Relaxed crystal structures

Ni2FeTe2 (P21/m), relaxed in r2SCAN:
{"group": "P2_1/m", "cell": {"a": 7.75, "b": 3.902, "c": 6.14, "beta": 89.82}, "sites": [["Ni", "2e", 0.3649, 0.25, 0.0015], ["Ni", "2e", 0.8815, 0.25, 0.0027], ["Fe", "2e", 0.1261, 0.25, 0.2692], ["Te", "2e", 0.1311, 0.25, 0.7171], ["Te", "2e", 0.6167, 0.25, 0.7352]]}

Ni6SbTe2 (I4mm), relaxed in PBEsol:
{"group": "I4mm", "cell": {"a": 3.754, "c": 18.897}, "sites": [["Ni", "2a", 0, 0, 0], ["Ni", "2a", 0, 0, 0.3091], ["Ni", "4b", 0, 0.5, 0.0933], ["Ni", "4b", 0, 0.5, 0.4053], ["Sb", "2a", 0, 0, 0.4987], ["Te", "2a", 0, 0, 0.1782], ["Te", "2a", 0, 0, 0.8138]]}
